Relaxed structures: R-3m CdCl2(0001) on Cmcm Ta3N5(001)

6 cells of CdCl2(0001) on 4 of Ta3N5(001), with [1-210] along [100]; the film is strained by +2.6% and +0.9% in the plane and −1.6% along its normal. The learned potential PET-MAD placed the film on the substrate, for up to three pairs of terminations. DFT then relaxed up to 6 Å on each side of the interface, with the rest of the substrate held and the rest of the film rigid, and the same atoms of each slab alone.

The interface (24 Cd, 48 Cl, 100 N and 60 Ta atoms), relaxed in r2SCAN+rVV10:
232
Lattice="3.874 0 0 0 20.4808 0 0 0 60.48" pbc="T T F"
N 1.934 2.02 6.782
N 3.871 7.14 6.782
N 1.934 12.26 6.782
N 3.871 17.38 6.782
Ta 3.871 1.461 7.048
Ta 1.934 6.581 7.048
Ta 3.871 11.702 7.048
Ta 1.934 16.822 7.048
N 1.935 4.817 7.505
N 3.872 9.937 7.505
N 1.935 15.057 7.505
N 3.872 20.177 7.505
Ta 1.936 3.241 8.608
Ta 3.873 8.361 8.608
Ta 1.936 13.481 8.608
Ta 3.873 18.601 8.608
N 3.873 2.507 8.718
N 1.936 7.627 8.718
N 3.873 12.748 8.718
N 1.936 17.868 8.718
N 1.939 4.658 10.116
N 0.002 9.778 10.116
N 1.939 14.898 10.116
N 0.002 20.018 10.116
N 1.937 1.987 10.519
N 3.873 7.107 10.519
N 1.937 12.227 10.519
N 3.873 17.347 10.519
Ta 0.002 1.381 10.717
Ta 1.94 6.501 10.717
Ta 0.002 11.621 10.717
Ta 1.94 16.741 10.717
Ta 1.937 3.752 11.93
Ta 0 8.872 11.93
Ta 1.937 13.992 11.93
Ta 0 19.112 11.93
N 0 3.158 12.07
N 1.937 8.278 12.07
N 0 13.398 12.07
N 1.937 18.518 12.07
N 0 0.482 12.537
N 1.937 5.602 12.537
N 0 10.722 12.537
N 1.937 15.842 12.537
Ta 0 2.016 13.881
N 1.937 2.694 13.881
Ta 1.937 7.136 13.881
N 0 7.814 13.881
Ta 0 12.257 13.881
N 1.937 12.934 13.881
Ta 1.937 17.377 13.881
N 0 18.054 13.881
N 0 0.482 15.225
N 1.937 5.602 15.225
N 0 10.722 15.225
N 1.937 15.842 15.225
N 0 3.158 15.692
N 1.937 8.278 15.692
N 0 13.398 15.692
N 1.937 18.518 15.692
Ta 1.937 3.752 15.832
Ta 0 8.872 15.832
Ta 1.937 13.992 15.832
Ta 0 19.112 15.832
Ta 0 1.369 17.066
Ta 1.937 6.489 17.066
Ta 0 11.609 17.066
Ta 1.937 16.729 17.066
N 1.937 1.963 17.206
N 0 7.083 17.206
N 1.937 12.203 17.206
N 0 17.323 17.206
N 1.937 4.639 17.673
N 0 9.759 17.673
N 1.937 14.879 17.673
N 0 19.999 17.673
N 0 2.426 19.017
Ta 1.937 3.104 19.017
N 1.937 7.547 19.017
Ta 0 8.224 19.017
N 0 12.667 19.017
Ta 1.937 13.344 19.017
N 1.937 17.787 19.017
Ta 0 18.464 19.017
N 1.937 4.639 20.361
N 0 9.759 20.361
N 1.937 14.879 20.361
N 0 19.999 20.361
N 1.937 1.963 20.828
N 0 7.083 20.828
N 1.937 12.203 20.828
N 0 17.323 20.828
Ta 0 1.369 20.968
Ta 1.937 6.489 20.968
Ta 0 11.609 20.968
Ta 1.937 16.729 20.968
Ta 1.937 3.752 22.202
Ta 0 8.872 22.202
Ta 1.937 13.992 22.202
Ta 0 19.112 22.202
N 0 3.158 22.342
N 1.937 8.278 22.342
N 0 13.398 22.342
N 1.937 18.518 22.342
N 0 0.482 22.809
N 1.937 5.602 22.809
N 0 10.722 22.809
N 1.937 15.842 22.809
Ta 0 2.016 24.153
N 1.937 2.694 24.153
Ta 1.937 7.136 24.153
N 0 7.814 24.153
Ta 0 12.257 24.153
N 1.937 12.934 24.153
Ta 1.937 17.377 24.153
N 0 18.054 24.153
N 0 0.482 25.497
N 1.937 5.602 25.497
N 0 10.722 25.497
N 1.937 15.842 25.497
N 0 3.158 25.964
N 1.937 8.278 25.964
N 0 13.398 25.964
N 1.937 18.518 25.964
Ta 1.937 3.752 26.104
Ta 0 8.872 26.104
Ta 1.937 13.992 26.104
Ta 0 19.112 26.104
Ta 0.014 1.388 27.306
Ta 1.944 6.514 27.309
Ta 3.86 11.628 27.306
Ta 1.93 16.754 27.309
N 1.956 1.974 27.506
N 0.006 7.1 27.522
N 1.918 12.215 27.506
N 3.868 17.34 27.522
N 1.962 4.656 27.911
N 0.006 9.774 27.925
N 1.911 14.896 27.911
N 3.868 20.014 27.925
N 0.049 2.482 29.304
N 1.946 7.617 29.335
N 3.824 12.723 29.304
N 1.927 17.858 29.335
Ta 1.986 3.234 29.378
Ta 0.004 8.376 29.416
Ta 1.887 13.474 29.378
Ta 3.869 18.617 29.416
N 1.937 4.78 30.54
N 1.935 15.021 30.541
N 3.817 9.906 30.6
N 0.056 20.147 30.601
Ta 0.068 1.458 30.994
Ta 1.95 6.547 30.999
Ta 3.805 11.698 30.993
Ta 1.924 16.788 30.999
N 2.014 2.006 31.166
N 0.02 7.109 31.221
N 1.859 12.247 31.166
N 3.853 17.349 31.221
Cl 2.551 5.504 33.709
Cl 1.136 8.989 33.734
Cl 1.316 15.745 33.71
Cl 2.732 19.229 33.733
Cl 0.502 2.036 33.793
Cl 3.368 12.277 33.795
Cd 0.643 4.384 35.127
Cd 2.962 7.817 35.051
Cd 3.224 14.625 35.128
Cd 0.905 18.058 35.051
Cd 2.573 0.915 35.243
Cd 1.295 11.155 35.244
Cl 2.578 3.261 36.525
Cl 0.84 6.642 36.496
Cl 1.29 13.501 36.526
Cl 3.026 16.884 36.496
Cl 3.14 10.031 36.612
Cl 0.729 20.274 36.612
Cl 2.899 1.053 39.477
Cl 0.962 4.466 39.477
Cl 2.899 7.879 39.477
Cl 0.962 11.293 39.477
Cl 2.899 14.706 39.477
Cl 0.962 18.12 39.477
Cd 2.899 3.328 40.882
Cd 0.962 6.741 40.882
Cd 2.899 10.155 40.882
Cd 0.962 13.568 40.882
Cd 2.899 16.981 40.882
Cd 0.962 20.395 40.882
Cl 0.962 2.189 42.286
Cl 2.899 5.602 42.286
Cl 0.962 9.016 42.286
Cl 2.899 12.429 42.286
Cl 0.962 15.843 42.286
Cl 2.899 19.256 42.286
Cl 2.899 3.328 45.174
Cl 0.962 6.742 45.174
Cl 2.899 10.155 45.174
Cl 0.962 13.569 45.174
Cl 2.899 16.982 45.174
Cl 0.962 20.395 45.174
Cd 0.962 2.19 46.579
Cd 2.899 5.603 46.579
Cd 0.962 9.017 46.579
Cd 2.899 12.43 46.579
Cd 0.962 15.844 46.579
Cd 2.899 19.257 46.579
Cl 2.899 1.051 47.983
Cl 0.962 4.464 47.983
Cl 2.899 7.878 47.983
Cl 0.962 11.291 47.983
Cl 2.899 14.705 47.983
Cl 0.962 18.118 47.983
Cl 0.955 2.212 50.934
Cl 2.892 5.626 50.934
Cl 0.955 9.039 50.934
Cl 2.892 12.453 50.934
Cl 0.955 15.866 50.934
Cl 2.892 19.28 50.934
Cd 2.891 1.075 52.336
Cd 0.954 4.488 52.336
Cd 2.891 7.902 52.336
Cd 0.954 11.315 52.336
Cd 2.891 14.729 52.336
Cd 0.954 18.142 52.336
Cl 2.891 3.351 53.742
Cl 0.954 6.764 53.742
Cl 2.891 10.178 53.742
Cl 0.954 13.591 53.742
Cl 2.891 17.005 53.742
Cl 0.954 20.418 53.742

The strained slab of R-3m CdCl2(0001) alone (24 Cd and 48 Cl atoms), relaxed in r2SCAN+rVV10:
72
Lattice="3.874 0 0 0 20.4808 0 0 0 33.6" pbc="T T F"
Cl 0.93 2.174 6.789
Cl 2.867 5.588 6.789
Cl 0.93 9.001 6.789
Cl 2.867 12.414 6.789
Cl 0.93 15.828 6.789
Cl 2.867 19.241 6.789
Cd 2.868 1.038 8.198
Cd 0.931 4.452 8.198
Cd 2.868 7.865 8.198
Cd 0.931 11.278 8.198
Cd 2.868 14.692 8.198
Cd 0.931 18.105 8.198
Cl 2.868 3.313 9.599
Cl 0.931 6.727 9.599
Cl 2.868 10.14 9.599
Cl 0.931 13.554 9.599
Cl 2.868 16.967 9.599
Cl 0.931 20.381 9.599
Cl 2.87 1.068 12.546
Cl 0.933 4.482 12.546
Cl 2.87 7.895 12.546
Cl 0.933 11.309 12.546
Cl 2.87 14.722 12.546
Cl 0.933 18.136 12.546
Cd 2.869 3.343 13.951
Cd 0.932 6.757 13.951
Cd 2.869 10.17 13.951
Cd 0.932 13.584 13.951
Cd 2.869 16.997 13.951
Cd 0.932 20.411 13.951
Cl 0.932 2.204 15.355
Cl 2.869 5.618 15.355
Cl 0.932 9.031 15.355
Cl 2.869 12.445 15.355
Cl 0.932 15.858 15.355
Cl 2.869 19.272 15.355
Cl 2.87 3.344 18.243
Cl 0.933 6.757 18.243
Cl 2.87 10.171 18.243
Cl 0.933 13.584 18.243
Cl 2.87 16.998 18.243
Cl 0.933 20.411 18.243
Cd 0.932 2.205 19.648
Cd 2.869 5.619 19.648
Cd 0.932 9.032 19.648
Cd 2.869 12.446 19.648
Cd 0.932 15.859 19.648
Cd 2.869 19.273 19.648
Cl 2.869 1.067 21.052
Cl 0.932 4.48 21.052
Cl 2.869 7.894 21.052
Cl 0.932 11.307 21.052
Cl 2.869 14.72 21.052
Cl 0.932 18.134 21.052
Cl 0.925 2.228 24.004
Cl 2.862 5.641 24.004
Cl 0.925 9.055 24.004
Cl 2.862 12.468 24.004
Cl 0.925 15.882 24.004
Cl 2.862 19.295 24.004
Cd 2.862 1.09 25.405
Cd 0.925 4.504 25.405
Cd 2.862 7.917 25.405
Cd 0.925 11.331 25.405
Cd 2.862 14.744 25.405
Cd 0.925 18.158 25.405
Cl 2.861 3.366 26.811
Cl 0.924 6.78 26.811
Cl 2.861 10.193 26.811
Cl 0.924 13.607 26.811
Cl 2.861 17.02 26.811
Cl 0.924 20.434 26.811
